Relaxed surfaces of TaCrGe (P-62m)

Miller indices refer to the conventional cell with roughly a = 6.7 Å, c = 3.4 Å. A slab's termination, or an adsorbate's site, needn't be the most stable one. Unless it was free, the lattice is the bulk crystal's, which may come from another functional.

A (10-11) slab (12 Cr, 12 Ge and 12 Ta atoms, net moment 25.3 μB), relaxed in r2SCAN with the first 14 atoms held:
36
Lattice="6.5486 0 0 3.2743 6.7656 0 0 0 27.0096" pbc="T T F"
Cr 9.012 6.595 11.308
Ge 6.549 6.187 11.573
Ta 3.826 2.012 12.089
Ge 6.549 2.012 12.089
Ge 3.274 4.602 12.604
Cr 5.738 4.195 12.869
Ta 1.361 0.035 13.375
Cr 1.621 3.018 13.635
Ta 7.91 6 13.895
Cr 5.738 1.841 14.401
Ge 3.274 1.433 14.666
Ta 3.826 4.023 15.181
Ge 6.549 4.023 15.181
Ge 3.274 6.614 15.697
Cr 5.025 6.148 7.453
Ta 1.352 2.037 8.151
Cr 2.386 4.594 8.315
Ge 6.45 4.239 8.373
Ge 6.382 0.067 8.848
Ta 3.753 0.014 9.152
Ge 3.428 2.637 9.475
Cr 5.805 2.247 9.79
Ta 4.629 4.874 10.29
Cr 1.616 1.029 10.475
Ta 7.903 3.993 10.825
Cr 5.756 6.201 16.123
Ta 1.381 2.057 16.429
Cr 8.21 4.959 16.783
Ta 4.631 1.156 16.946
Cr 5.853 3.769 17.52
Ge 3.459 3.388 17.857
Ta 3.926 5.983 18.055
Ge 6.661 5.986 18.522
Cr 2.335 1.357 18.829
Ge 6.369 1.631 18.883
Ta 7.813 3.804 19.088
